Relaxed structures from a DFT study of Ni at the coincidence interface of Cu(111) with N-terminated TiN(111)

They can include metastable forms and reference structures, such as a clean host or a free molecule. Learned potentials proposed many of the starting structures, and made any amorphous part.

A periodic cell (Cu83N36NiTi27, net moment 0.3 μB), relaxed in r2SCAN with the first 30 atoms held:
147
Lattice="7.5849 4.3791 0 -7.5849 4.3791 0 0 0 22.9093" pbc="T T T"
Ti -0.851 1.461 18.439
Ti -3.37 2.925 18.439
Ti 1.687 2.925 18.439
Ti -5.907 4.39 18.439
Ti -0.851 4.391 18.439
Ti 4.206 4.391 18.439
Ti -3.379 5.839 18.439
Ti 1.677 5.84 18.439
Ti -0.841 7.304 18.439
N -5.062 2.926 19.383
N -0.005 2.925 19.383
N 5.052 2.926 19.383
N -0.005 0.006 19.515
N -2.533 1.466 19.525
N 2.523 1.466 19.525
N -2.533 4.385 19.515
N 2.523 4.385 19.515
N -0.005 5.845 19.525
Cu -1.255 0.756 21.129
Cu -2.557 2.927 21.129
Cu 2.499 2.927 21.129
Cu -6.315 5.093 21.129
Cu -3.784 5.135 21.129
Cu -1.259 5.093 21.129
Cu 1.273 5.135 21.129
Cu 3.798 5.093 21.129
Cu -0.029 7.306 21.129
Cu -5.062 2.926 21.278
Cu -0.005 2.925 21.278
Cu 5.052 2.926 21.278
Cu -0.007 0.004 0.273
Cu -1.284 2.193 0.317
Cu 1.262 2.183 0.319
Cu 3.773 2.194 0.318
Cu -5.058 4.395 0.318
Cu -2.536 4.383 0.273
Cu -0.001 4.394 0.318
Cu 2.521 4.383 0.273
Cu 5.055 4.394 0.318
Cu -1.266 6.562 0.317
Cu 1.244 6.573 0.318
Cu 3.79 6.563 0.318
Cu -0.011 1.459 2.374
Cu 2.519 1.465 2.387
Cu -6.332 3.657 2.372
Cu -3.797 3.656 2.372
Cu -1.275 3.655 2.372
Cu 1.259 3.654 2.373
Cu 3.78 3.656 2.373
Cu 6.315 3.654 2.371
Cu -2.538 5.838 2.373
Cu -0.009 5.843 2.385
Cu 2.518 5.839 2.373
Cu 5.046 5.843 2.385
Cu 1.254 0.736 4.441
Cu -5.065 2.927 4.439
Cu -2.537 2.925 4.436
Cu -0.008 2.923 4.441
Cu 2.519 2.924 4.443
Cu 5.046 2.923 4.44
Cu -3.801 5.116 4.441
Cu -1.271 5.113 4.439
Cu 1.256 5.113 4.439
Cu 3.783 5.113 4.439
Cu 6.309 5.112 4.439
Cu -0.008 7.304 4.437
Cu -3.799 2.193 6.5
Cu -1.279 2.193 6.502
Cu 1.258 2.193 6.515
Cu 3.778 2.194 6.516
Cu -5.064 4.395 6.51
Cu -2.535 4.384 6.49
Cu -0.003 4.386 6.51
Cu 2.52 4.383 6.497
Cu 5.043 4.385 6.511
Cu 7.573 4.384 6.491
Cu -1.27 6.571 6.501
Cu 1.251 6.574 6.5
Cu -0.02 1.453 8.555
Cu 2.517 1.48 8.634
Cu -6.339 3.664 8.552
Cu -3.789 3.655 8.552
Cu -1.274 3.661 8.558
Cu 1.281 3.651 8.581
Cu 3.758 3.658 8.585
Cu 6.315 3.652 8.559
Cu -2.541 5.831 8.554
Cu -0.011 5.845 8.594
Cu 2.512 5.836 8.551
Cu 5.044 5.842 8.596
Cu 0.004 2.919 10.507
Cu 5.028 2.917 10.509
Cu 2.519 7.302 10.498
Cu 1.236 0.748 10.644
Cu -2.514 2.918 10.647
Cu -3.811 5.093 10.642
Cu -1.283 5.13 10.649
Cu 1.238 5.093 10.64
Cu 3.769 5.127 10.641
Cu 6.293 5.092 10.65
Cu 0.005 7.297 10.647
Ni 2.538 2.912 10.806
N 0 0.006 12.247
N 2.531 1.481 12.237
N -2.533 4.385 12.246
N 2.53 4.367 12.226
N -2.532 1.461 12.256
N 0.001 5.841 12.257
N -5.058 2.924 12.392
N -0.011 2.924 12.4
N 5.066 2.924 12.401
Ti 0.841 1.461 13.334
Ti -1.702 2.925 13.333
Ti 3.37 2.926 13.347
Ti -4.217 4.399 13.329
Ti 0.841 4.39 13.336
Ti 5.9 4.39 13.336
Ti -1.685 5.839 13.334
Ti 3.367 5.831 13.328
Ti 0.836 7.304 13.332
N -0.846 1.463 14.66
N -3.376 2.925 14.655
N 1.686 2.925 14.658
N -5.902 4.388 14.654
N -0.847 4.385 14.66
N 4.212 4.387 14.66
N -3.373 5.842 14.66
N 1.683 5.84 14.653
N -0.84 7.304 14.661
Ti 0.002 0.007 15.886
Ti -2.53 1.465 15.886
Ti 2.527 1.465 15.888
Ti -5.057 2.925 15.883
Ti 0 2.925 15.887
Ti 5.056 2.924 15.889
Ti -2.53 4.384 15.886
Ti 2.527 4.385 15.887
Ti 0.002 5.843 15.886
N 0.841 1.464 17.116
N -1.691 2.925 17.114
N 3.367 2.925 17.116
N -4.215 4.386 17.115
N 0.841 4.386 17.117
N 5.898 4.387 17.115
N -1.687 5.842 17.115
N 3.37 5.844 17.115
N 0.838 7.304 17.115

A periodic cell (Cu83N36NiTi27), relaxed in r2SCAN with the first 30 atoms held:
147
Lattice="7.5849 4.3791 0 -7.5849 4.3791 0 0 0 22.9093" pbc="T T T"
Ti -0.851 1.461 18.439
Ti -3.37 2.925 18.439
Ti 1.687 2.925 18.439
Ti -5.907 4.39 18.439
Ti -0.851 4.391 18.439
Ti 4.206 4.391 18.439
Ti -3.379 5.839 18.439
Ti 1.677 5.84 18.439
Ti -0.841 7.304 18.439
N -5.062 2.926 19.383
N -0.005 2.925 19.383
N 5.052 2.926 19.383
N -0.005 0.006 19.515
N -2.533 1.466 19.525
N 2.523 1.466 19.525
N -2.533 4.385 19.515
N 2.523 4.385 19.515
N -0.005 5.845 19.525
Cu -1.255 0.756 21.129
Cu -2.557 2.927 21.129
Cu 2.499 2.927 21.129
Cu -6.315 5.093 21.129
Cu -3.784 5.135 21.129
Cu -1.259 5.093 21.129
Cu 1.273 5.135 21.129
Cu 3.798 5.093 21.129
Cu -0.029 7.306 21.129
Cu -5.062 2.926 21.278
Cu -0.005 2.925 21.278
Cu 5.052 2.926 21.278
Cu -0.005 0.004 0.272
Cu -1.281 2.195 0.318
Cu 1.265 2.184 0.317
Cu 3.775 2.194 0.318
Cu -5.055 4.396 0.317
Cu -2.533 4.384 0.272
Cu 0.001 4.395 0.317
Cu 2.524 4.384 0.272
Cu 5.058 4.395 0.317
Cu -1.263 6.563 0.317
Cu 1.246 6.574 0.317
Cu 3.793 6.563 0.317
Cu -2.532 1.465 2.384
Cu -0.005 1.46 2.372
Cu 2.524 1.465 2.385
Cu -6.327 3.657 2.371
Cu -3.791 3.655 2.37
Cu -1.27 3.657 2.372
Cu 1.265 3.656 2.371
Cu 3.785 3.656 2.372
Cu 6.321 3.656 2.371
Cu -2.532 5.839 2.372
Cu -0.004 5.844 2.385
Cu 2.523 5.839 2.371
Cu -1.265 0.737 4.44
Cu 1.263 0.737 4.439
Cu -5.058 2.925 4.435
Cu -2.528 2.926 4.439
Cu -0.001 2.925 4.438
Cu 2.527 2.925 4.44
Cu 5.056 2.925 4.436
Cu -3.793 5.115 4.436
Cu -1.264 5.115 4.44
Cu 1.263 5.114 4.439
Cu 3.791 5.115 4.436
Cu -0.001 7.305 4.436
Cu 0.001 0.006 6.492
Cu -3.789 2.194 6.502
Cu -1.268 2.195 6.507
Cu 1.267 2.193 6.507
Cu 3.79 2.195 6.504
Cu -5.055 4.39 6.502
Cu -2.527 4.387 6.492
Cu 0.003 4.39 6.507
Cu 2.53 4.386 6.492
Cu 5.058 4.389 6.503
Cu -1.261 6.574 6.503
Cu 1.261 6.574 6.502
Cu -2.529 1.464 8.598
Cu -0.006 1.464 8.563
Cu 2.531 1.466 8.598
Cu -6.327 3.667 8.556
Cu -3.778 3.656 8.556
Cu -1.26 3.661 8.563
Cu 1.269 3.65 8.563
Cu 3.784 3.664 8.559
Cu 6.334 3.66 8.559
Cu -2.53 5.831 8.559
Cu -0.001 5.848 8.598
Cu 2.523 5.832 8.556
Cu -5.057 2.924 10.502
Ni -0.001 2.923 10.521
Cu 5.056 2.924 10.504
Cu 1.249 0.762 10.642
Cu -2.498 2.924 10.641
Cu 1.247 5.087 10.641
Cu 2.533 2.924 10.654
Cu -3.809 5.098 10.653
Cu -1.267 5.118 10.654
Cu 3.786 5.135 10.654
Cu 6.317 5.11 10.653
Cu 0.021 7.299 10.653
N 2.533 1.463 12.264
N -0.001 2.923 12.344
N -2.534 4.39 12.255
N 2.535 4.384 12.255
N 7.581 4.376 12.255
N -0.004 5.847 12.264
N 5.053 5.837 12.264
N -5.058 2.923 12.399
N 5.055 2.923 12.399
Ti 0.843 1.461 13.323
Ti -1.69 2.925 13.323
Ti 3.364 2.924 13.335
Ti -4.212 4.39 13.339
Ti 0.844 4.387 13.323
Ti 5.902 4.39 13.335
Ti -1.684 5.838 13.335
Ti 3.373 5.839 13.339
Ti 0.836 7.304 13.339
N -0.846 1.465 14.653
N -3.37 2.925 14.659
N 1.683 2.924 14.653
N -5.904 4.386 14.66
N -0.845 4.384 14.653
N 4.211 4.385 14.664
N -3.374 5.843 14.664
N 1.682 5.841 14.659
N -0.844 7.304 14.664
Ti -0.002 0.009 15.886
Ti -2.529 1.467 15.887
Ti 2.522 1.466 15.887
Ti -5.059 2.925 15.89
Ti -0.003 2.925 15.884
Ti 5.053 2.924 15.892
Ti -2.529 4.381 15.886
Ti 2.521 4.383 15.886
Ti -0.002 5.84 15.887
N 0.84 1.464 17.116
N -1.69 2.925 17.116
N 3.366 2.925 17.116
N -4.216 4.386 17.115
N 0.84 4.386 17.117
N 5.897 4.386 17.116
N -1.688 5.844 17.116
N 3.369 5.843 17.115
N 0.837 7.304 17.114

A periodic cell (Cu83N36NiTi27), relaxed in r2SCAN with the first 30 atoms held:
147
Lattice="7.5849 4.3791 0 -7.5849 4.3791 0 0 0 22.9093" pbc="T T T"
Ti -0.851 1.461 18.439
Ti -3.37 2.925 18.439
Ti 1.687 2.925 18.439
Ti -5.907 4.39 18.439
Ti -0.851 4.391 18.439
Ti 4.206 4.391 18.439
Ti -3.379 5.839 18.439
Ti 1.677 5.84 18.439
Ti -0.841 7.304 18.439
N -5.062 2.926 19.383
N -0.005 2.925 19.383
N 5.052 2.926 19.383
N -0.005 0.006 19.515
N -2.533 1.466 19.525
N 2.523 1.466 19.525
N -2.533 4.385 19.515
N 2.523 4.385 19.515
N -0.005 5.845 19.525
Cu -1.255 0.756 21.129
Cu -2.557 2.927 21.129
Cu 2.499 2.927 21.129
Cu -6.315 5.093 21.129
Cu -3.784 5.135 21.129
Cu -1.259 5.093 21.129
Cu 1.273 5.135 21.129
Cu 3.798 5.093 21.129
Cu -0.029 7.306 21.129
Cu -5.062 2.926 21.278
Cu -0.005 2.925 21.278
Cu 5.052 2.926 21.278
Cu -0.006 0.005 0.273
Cu -1.283 2.193 0.318
Cu 1.263 2.184 0.318
Cu 3.773 2.194 0.318
Cu -5.057 4.395 0.318
Cu -2.535 4.384 0.273
Cu 0 4.396 0.317
Cu 2.522 4.383 0.273
Cu 5.055 4.396 0.317
Cu -1.265 6.562 0.318
Cu 1.244 6.574 0.318
Cu 3.792 6.563 0.317
Cu -2.536 1.465 2.386
Cu -0.008 1.46 2.373
Cu 2.521 1.465 2.385
Cu -6.33 3.657 2.373
Cu -3.795 3.656 2.371
Cu -1.273 3.656 2.37
Cu 1.262 3.655 2.371
Cu 3.782 3.656 2.373
Cu 6.317 3.655 2.37
Cu -2.537 5.839 2.373
Cu -0.008 5.844 2.386
Cu 2.52 5.84 2.371
Cu -1.27 0.735 4.438
Cu 1.259 0.736 4.441
Cu -5.062 2.928 4.44
Cu -2.533 2.926 4.438
Cu -0.003 2.924 4.44
Cu 2.523 2.925 4.44
Cu 5.049 2.924 4.44
Cu -3.798 5.115 4.44
Cu -1.27 5.114 4.438
Cu 1.26 5.115 4.437
Cu 3.787 5.115 4.438
Cu -0.006 7.305 4.438
Cu -0.006 0.005 6.49
Cu -3.794 2.196 6.503
Cu -1.271 2.193 6.504
Cu 1.267 2.19 6.512
Cu 3.778 2.192 6.513
Cu -5.06 4.396 6.512
Cu -2.531 4.385 6.49
Cu -0.001 4.39 6.503
Cu 2.524 4.387 6.49
Cu 5.051 4.389 6.503
Cu -1.268 6.571 6.503
Cu 1.255 6.577 6.504
Cu -2.534 1.466 8.597
Cu 0.001 1.455 8.554
Ni 2.522 1.467 8.593
Cu 1.276 3.647 8.554
Cu -6.326 3.675 8.554
Cu -3.792 3.666 8.554
Cu -1.277 3.666 8.553
Cu 3.776 3.655 8.554
Cu 6.328 3.657 8.553
Cu -2.551 5.834 8.554
Cu -0.006 5.846 8.597
Cu 2.517 5.832 8.553
Cu -5.063 2.923 10.498
Cu -0.006 2.925 10.498
Cu 5.053 2.925 10.498
Cu 1.252 0.759 10.639
Cu -2.511 2.923 10.648
Cu 2.546 2.919 10.639
Cu -3.817 5.097 10.639
Cu -1.28 5.134 10.648
Cu 1.244 5.096 10.647
Cu 3.776 5.135 10.648
Cu 6.3 5.096 10.647
Cu 0.016 7.303 10.648
N 0.001 0.006 12.244
N -2.532 4.385 12.244
N 2.527 4.381 12.244
N -2.53 1.463 12.26
N 2.527 1.463 12.265
N -0.002 5.842 12.26
N -5.058 2.923 12.393
N -0.002 2.923 12.392
N 5.055 2.924 12.392
Ti 0.844 1.459 13.334
Ti -1.693 2.925 13.335
Ti 3.363 2.924 13.333
Ti -4.212 4.39 13.334
Ti 0.844 4.39 13.334
Ti 5.901 4.39 13.336
Ti -1.685 5.838 13.334
Ti 3.372 5.839 13.336
Ti 0.835 7.304 13.333
N -0.847 1.463 14.658
N -3.372 2.924 14.658
N 1.685 2.925 14.659
N -5.903 4.385 14.659
N -0.847 4.385 14.657
N 4.21 4.385 14.658
N -3.375 5.842 14.658
N 1.682 5.842 14.657
N -0.843 7.304 14.657
Ti -0.004 0.005 15.886
Ti -2.532 1.464 15.888
Ti 2.525 1.464 15.888
Ti -5.06 2.924 15.887
Ti -0.004 2.925 15.887
Ti 5.054 2.925 15.887
Ti -2.532 4.384 15.886
Ti 2.525 4.385 15.886
Ti -0.003 5.843 15.887
N 0.84 1.464 17.115
N -1.691 2.925 17.116
N 3.365 2.925 17.115
N -4.217 4.386 17.116
N 0.84 4.386 17.116
N 5.897 4.386 17.116
N -1.688 5.843 17.116
N 3.369 5.843 17.116
N 0.837 7.304 17.115

A periodic cell (Cu83N36NiTi27), relaxed in r2SCAN with the first 30 atoms held:
147
Lattice="7.5849 4.3791 0 -7.5849 4.3791 0 0 0 22.9093" pbc="T T T"
Ti -0.851 1.461 18.439
Ti -3.37 2.925 18.439
Ti 1.687 2.925 18.439
Ti -5.907 4.39 18.439
Ti -0.851 4.391 18.439
Ti 4.206 4.391 18.439
Ti -3.379 5.839 18.439
Ti 1.677 5.84 18.439
Ti -0.841 7.304 18.439
N -5.062 2.926 19.383
N -0.005 2.925 19.383
N 5.052 2.926 19.383
N -0.005 0.006 19.515
N -2.533 1.466 19.525
N 2.523 1.466 19.525
N -2.533 4.385 19.515
N 2.523 4.385 19.515
N -0.005 5.845 19.525
Cu -1.255 0.756 21.129
Cu -2.557 2.927 21.129
Cu 2.499 2.927 21.129
Cu -6.315 5.093 21.129
Cu -3.784 5.135 21.129
Cu -1.259 5.093 21.129
Cu 1.273 5.135 21.129
Cu 3.798 5.093 21.129
Cu -0.029 7.306 21.129
Cu -5.062 2.926 21.278
Cu -0.005 2.925 21.278
Cu 5.052 2.926 21.278
Cu -0.007 0.004 0.272
Cu -1.284 2.194 0.317
Cu 1.262 2.183 0.317
Cu 3.773 2.194 0.317
Cu -5.057 4.395 0.317
Cu -2.536 4.383 0.272
Cu -0.001 4.395 0.317
Cu 2.521 4.383 0.272
Cu 5.056 4.394 0.317
Cu -1.265 6.563 0.317
Cu 1.244 6.573 0.317
Cu 3.79 6.563 0.317
Cu -0.01 1.46 2.371
Cu 2.52 1.465 2.384
Cu -6.331 3.657 2.371
Cu -3.797 3.655 2.372
Cu -1.275 3.656 2.371
Cu 1.26 3.655 2.371
Cu 3.781 3.656 2.371
Cu 6.317 3.655 2.372
Cu -2.538 5.838 2.371
Cu -0.009 5.843 2.384
Cu 2.518 5.839 2.372
Cu 5.047 5.843 2.383
Cu -1.272 0.736 4.437
Cu 1.256 0.738 4.439
Cu -5.065 2.924 4.437
Cu -2.536 2.924 4.437
Cu -0.008 2.924 4.438
Cu 2.521 2.925 4.438
Cu 5.049 2.924 4.436
Cu -3.8 5.114 4.436
Cu -1.27 5.113 4.439
Cu 1.256 5.114 4.439
Cu 3.783 5.113 4.438
Cu -0.007 7.304 4.437
Cu -0.007 0.007 6.488
Cu -1.277 2.193 6.504
Cu 1.259 2.199 6.51
Cu 3.782 2.194 6.502
Cu -5.063 4.391 6.501
Cu -2.535 4.384 6.488
Cu -0.001 4.386 6.51
Cu 2.517 4.383 6.494
Cu 5.048 4.388 6.502
Cu -1.268 6.572 6.501
Cu 1.253 6.574 6.503
Cu 3.785 6.571 6.503
Ni 1.266 3.654 8.543
Cu -2.538 1.465 8.599
Cu -0.009 1.463 8.553
Cu 2.513 1.474 8.596
Cu -6.335 3.664 8.553
Cu -3.788 3.655 8.552
Cu -1.268 3.665 8.554
Cu 3.764 3.665 8.555
Cu 6.324 3.656 8.552
Cu -2.544 5.834 8.553
Cu -0.006 5.836 8.596
Cu 2.507 5.821 8.555
Cu 0.012 2.934 10.496
Cu 5.046 2.926 10.497
Cu 2.522 7.3 10.498
Cu 1.246 0.751 10.648
Cu -2.508 2.923 10.649
Cu 2.534 2.925 10.638
Cu -3.817 5.095 10.646
Cu -1.287 5.136 10.65
Cu 1.234 5.088 10.635
Cu 6.302 5.098 10.648
Cu 0.014 7.301 10.648
Cu 3.773 5.134 10.651
N -0.002 0.004 12.249
N -2.529 4.383 12.249
N -2.53 1.463 12.26
N 2.527 1.463 12.256
N 2.528 4.384 12.253
N 0 5.842 12.257
N -5.058 2.923 12.392
N -0.004 2.922 12.389
N 5.056 2.924 12.391
Ti 0.844 1.46 13.334
Ti -1.693 2.924 13.335
Ti 3.364 2.925 13.33
Ti -4.212 4.39 13.335
Ti 0.846 4.39 13.333
Ti 5.902 4.39 13.337
Ti -1.684 5.839 13.336
Ti 3.373 5.838 13.336
Ti 0.836 7.304 13.336
N -0.846 1.463 14.658
N -3.372 2.925 14.659
N 1.685 2.925 14.658
N -5.903 4.385 14.658
N -0.846 4.385 14.658
N 4.21 4.385 14.659
N -3.375 5.842 14.658
N 1.682 5.842 14.658
N -0.843 7.304 14.658
Ti -0.003 0.005 15.887
Ti -2.531 1.465 15.888
Ti 2.525 1.464 15.886
Ti -5.059 2.925 15.887
Ti -0.004 2.924 15.887
Ti 5.053 2.924 15.887
Ti -2.531 4.384 15.887
Ti 2.525 4.384 15.886
Ti -0.003 5.843 15.887
N 0.84 1.464 17.115
N -1.691 2.925 17.116
N 3.365 2.925 17.116
N -4.217 4.386 17.116
N 0.84 4.386 17.116
N 5.897 4.386 17.116
N -1.688 5.843 17.116
N 3.368 5.843 17.116
N 0.837 7.304 17.115

A slab (Cu83N36NiTi27), relaxed in r2SCAN with the first 30 atoms held:
147
Lattice="7.5849 4.3791 0 -7.5849 4.3791 0 0 0 34.14" pbc="T T F"
Ti -0.851 1.46 12.562
Ti -3.37 2.925 12.562
Ti 1.687 2.925 12.562
Ti -5.908 4.39 12.562
Ti -0.851 4.39 12.562
Ti 4.206 4.39 12.562
Ti -3.38 5.839 12.562
Ti 1.677 5.839 12.562
Ti -0.842 7.304 12.562
N -5.062 2.925 13.506
N -0.005 2.925 13.506
N 5.052 2.925 13.506
N -0.005 0.006 13.638
N -2.534 1.465 13.649
N 2.523 1.465 13.649
N -2.534 4.385 13.638
N 2.523 4.385 13.638
N -0.005 5.844 13.649
Cu -1.256 0.756 15.253
Cu -2.558 2.927 15.253
Cu 2.499 2.927 15.253
Cu -6.316 5.093 15.253
Cu -3.784 5.134 15.253
Cu -1.259 5.093 15.253
Cu 1.273 5.135 15.253
Cu 3.798 5.093 15.253
Cu -0.029 7.306 15.253
Cu -5.062 2.925 15.401
Cu -0.005 2.925 15.401
Cu 5.052 2.925 15.401
N -0.005 0.006 6.501
N -2.534 1.466 6.501
N 2.523 1.466 6.501
N -5.062 2.925 6.501
N -0.005 2.925 6.501
N 5.051 2.925 6.501
N -2.534 4.385 6.501
N 2.523 4.385 6.501
N -0.005 5.845 6.501
Ti 0.837 1.466 7.309
Ti -1.691 2.925 7.309
Ti 3.366 2.925 7.309
Ti -4.219 4.385 7.309
Ti 0.837 4.385 7.309
Ti 5.894 4.385 7.309
Ti -1.691 5.845 7.309
Ti 3.366 5.845 7.309
Ti 0.837 7.305 7.308
N -0.849 1.465 8.846
N -3.376 2.925 8.846
N 1.681 2.925 8.846
N -5.905 4.385 8.846
N -0.848 4.385 8.846
N 4.208 4.386 8.846
N -3.377 5.844 8.846
N 1.68 5.844 8.846
N -0.847 7.304 8.846
Ti -0.005 0.005 9.991
Ti -2.533 1.464 9.992
Ti 2.523 1.464 9.992
Ti -5.061 2.924 9.993
Ti -0.005 2.924 9.993
Ti 5.052 2.924 9.993
Ti -2.533 4.384 9.992
Ti 2.524 4.384 9.991
Ti -0.005 5.844 9.992
N 0.838 1.465 11.236
N -1.69 2.924 11.236
N 3.366 2.924 11.236
N -4.219 4.384 11.236
N 0.838 4.384 11.236
N 5.894 4.384 11.236
N -1.69 5.844 11.236
N 3.366 5.844 11.236
N 0.838 7.304 11.236
Cu -0.006 0.006 17.307
Cu -2.534 4.384 17.308
Cu 2.523 4.385 17.307
Cu -1.282 2.196 17.353
Cu 1.264 2.184 17.353
Cu 3.775 2.196 17.353
Cu -5.054 4.396 17.353
Cu 0.002 4.396 17.353
Cu 5.059 4.395 17.353
Cu -1.263 6.564 17.353
Cu 1.246 6.575 17.353
Cu 3.793 6.564 17.354
Cu -2.535 1.465 19.423
Cu -0.007 1.461 19.408
Cu 2.522 1.466 19.422
Cu -6.33 3.659 19.408
Cu -3.793 3.657 19.408
Cu -1.273 3.658 19.408
Cu 1.263 3.657 19.408
Cu 3.783 3.658 19.408
Cu 6.32 3.657 19.408
Cu -2.535 5.84 19.408
Cu -0.006 5.845 19.423
Cu 2.521 5.84 19.408
Cu -1.267 0.737 21.478
Cu 1.26 0.739 21.481
Cu -5.06 2.927 21.47
Cu -2.532 2.927 21.478
Cu -0.003 2.927 21.471
Cu 2.525 2.928 21.48
Cu 5.054 2.927 21.47
Cu -3.795 5.116 21.479
Cu -1.267 5.115 21.481
Cu 1.262 5.116 21.48
Cu 3.786 5.115 21.481
Cu -0.003 7.307 21.478
Cu -0.002 0.01 23.542
Cu -3.797 2.197 23.54
Cu -1.267 2.197 23.539
Cu 1.262 2.206 23.548
Cu 3.792 2.198 23.539
Cu -5.059 4.389 23.54
Cu -2.529 4.386 23.542
Cu 0.005 4.383 23.548
Cu 2.519 4.383 23.549
Cu 5.053 4.386 23.54
Cu -1.265 6.576 23.54
Cu 1.263 6.579 23.539
Cu -2.528 1.47 25.596
Cu 0.005 1.477 25.595
Cu 2.521 1.477 25.594
Cu -6.322 3.656 25.597
Cu -3.793 3.658 25.598
Cu -1.255 3.659 25.595
Ni 1.263 3.658 25.602
Cu 3.781 3.659 25.595
Cu 6.319 3.659 25.597
Cu -2.531 5.849 25.597
Cu 0.003 5.839 25.594
Cu 2.523 5.839 25.595
Cu -1.266 0.739 27.636
Cu 1.261 0.732 27.635
Cu -5.06 2.926 27.636
Cu -2.529 2.928 27.636
Cu 0.002 2.93 27.619
Cu 2.521 2.93 27.618
Cu 5.052 2.928 27.636
Cu -3.797 5.119 27.636
Cu -1.272 5.12 27.635
Cu 1.261 5.112 27.618
Cu 3.794 5.12 27.636
Cu -0.002 7.304 27.636

A slab (Cu84N36NiTi27, net moment 1.5 μB), relaxed in r2SCAN with the first 30 atoms held:
148
Lattice="7.5849 4.3791 0 -7.5849 4.3791 0 0 0 34.14" pbc="T T F"
Ti -0.851 1.46 12.562
Ti -3.37 2.925 12.562
Ti 1.687 2.925 12.562
Ti -5.908 4.39 12.562
Ti -0.851 4.39 12.562
Ti 4.206 4.39 12.562
Ti -3.38 5.839 12.562
Ti 1.677 5.839 12.562
Ti -0.842 7.304 12.562
N -5.062 2.925 13.506
N -0.005 2.925 13.506
N 5.052 2.925 13.506
N -0.005 0.006 13.638
N -2.534 1.465 13.649
N 2.523 1.465 13.649
N -2.534 4.385 13.638
N 2.523 4.385 13.638
N -0.005 5.844 13.649
Cu -1.256 0.756 15.253
Cu -2.558 2.927 15.253
Cu 2.499 2.927 15.253
Cu -6.316 5.093 15.253
Cu -3.784 5.134 15.253
Cu -1.259 5.093 15.253
Cu 1.273 5.135 15.253
Cu 3.798 5.093 15.253
Cu -0.029 7.306 15.253
Cu -5.062 2.925 15.401
Cu -0.005 2.925 15.401
Cu 5.052 2.925 15.401
Ni 1.681 2.925 5.487
N 2.506 1.495 6.446
N 0.029 2.925 6.445
N 2.506 4.355 6.445
N 0.002 0.018 6.516
N -2.534 1.466 6.486
N -5.061 2.925 6.486
N 5.038 2.925 6.516
N -2.534 4.384 6.486
N 0.002 5.832 6.516
Ti -1.69 2.925 7.303
Ti -4.219 4.384 7.304
Ti 5.892 4.389 7.335
Ti -1.693 5.84 7.336
Ti 3.366 5.844 7.304
Ti 0.843 7.304 7.335
Ti 0.812 1.42 7.424
Ti 3.419 2.924 7.425
Ti 0.811 4.43 7.425
N -0.846 1.468 8.813
N -3.375 2.925 8.789
N 1.682 2.925 8.845
N -5.903 4.39 8.813
N -0.845 4.382 8.813
N 4.204 4.385 8.813
N -3.381 5.844 8.813
N 1.682 5.839 8.813
N -0.847 7.304 8.831
Ti -2.533 1.464 9.994
Ti 2.523 1.465 10.02
Ti -5.061 2.924 9.995
Ti -0.003 2.924 10.02
Ti 5.059 2.924 10.013
Ti -2.533 4.384 9.994
Ti 2.523 4.383 10.019
Ti 7.577 4.377 10.012
Ti -0.008 5.85 10.012
N 0.837 1.463 11.241
N -1.693 2.924 11.232
N 3.368 2.924 11.241
N -4.217 4.381 11.232
N 0.837 4.385 11.241
N 5.893 4.386 11.238
N -1.691 5.842 11.238
N 3.369 5.847 11.233
N 0.841 7.303 11.238
Cu -0.005 0.006 17.307
Cu -2.533 4.385 17.307
Cu 2.523 4.385 17.307
Cu -1.282 2.196 17.353
Cu 1.265 2.185 17.354
Cu 3.775 2.196 17.353
Cu -5.054 4.396 17.353
Cu 0.002 4.396 17.353
Cu 5.059 4.396 17.353
Cu -1.263 6.564 17.354
Cu 1.247 6.576 17.353
Cu 3.793 6.564 17.354
Cu -2.534 1.466 19.422
Cu -0.007 1.461 19.408
Cu 2.523 1.466 19.422
Cu -6.329 3.659 19.407
Cu -3.793 3.657 19.407
Cu -1.273 3.659 19.407
Cu 1.264 3.657 19.408
Cu 3.784 3.659 19.407
Cu 6.32 3.657 19.407
Cu -2.535 5.84 19.408
Cu -0.005 5.845 19.422
Cu 2.522 5.84 19.408
Cu -1.267 0.737 21.479
Cu 1.259 0.737 21.48
Cu -5.06 2.927 21.47
Cu -2.532 2.928 21.479
Cu -0.003 2.927 21.47
Cu 2.525 2.928 21.479
Cu 5.053 2.927 21.47
Cu -3.795 5.116 21.479
Cu -1.269 5.116 21.48
Cu 1.261 5.116 21.479
Cu 3.788 5.116 21.48
Cu -0.003 7.307 21.479
Cu -0.004 0.007 23.543
Cu -3.797 2.197 23.542
Cu -1.267 2.198 23.542
Cu 1.26 2.197 23.542
Cu 3.79 2.198 23.542
Cu -5.06 4.386 23.542
Cu -2.532 4.386 23.543
Cu -0.004 4.386 23.542
Cu 2.524 4.386 23.543
Cu 5.053 4.386 23.542
Cu -1.269 6.577 23.542
Cu 1.261 6.577 23.542
Cu -2.529 1.469 25.601
Cu -0.001 1.469 25.602
Cu 2.527 1.469 25.601
Cu -6.322 3.658 25.602
Cu -3.794 3.658 25.602
Cu -1.265 3.659 25.602
Cu 1.263 3.658 25.602
Cu 3.791 3.658 25.602
Cu 6.319 3.658 25.602
Cu -2.53 5.848 25.602
Cu -0.001 5.848 25.601
Cu 2.527 5.848 25.602
Cu -1.267 0.738 27.643
Cu 1.261 0.738 27.643
Cu -5.059 2.928 27.643
Cu -2.531 2.928 27.643
Cu -0.003 2.928 27.643
Cu 2.526 2.928 27.643
Cu 5.054 2.928 27.643
Cu -3.795 5.117 27.643
Cu -1.267 5.117 27.643
Cu 1.261 5.117 27.643
Cu 3.79 5.117 27.643
Cu -0.003 7.307 27.643
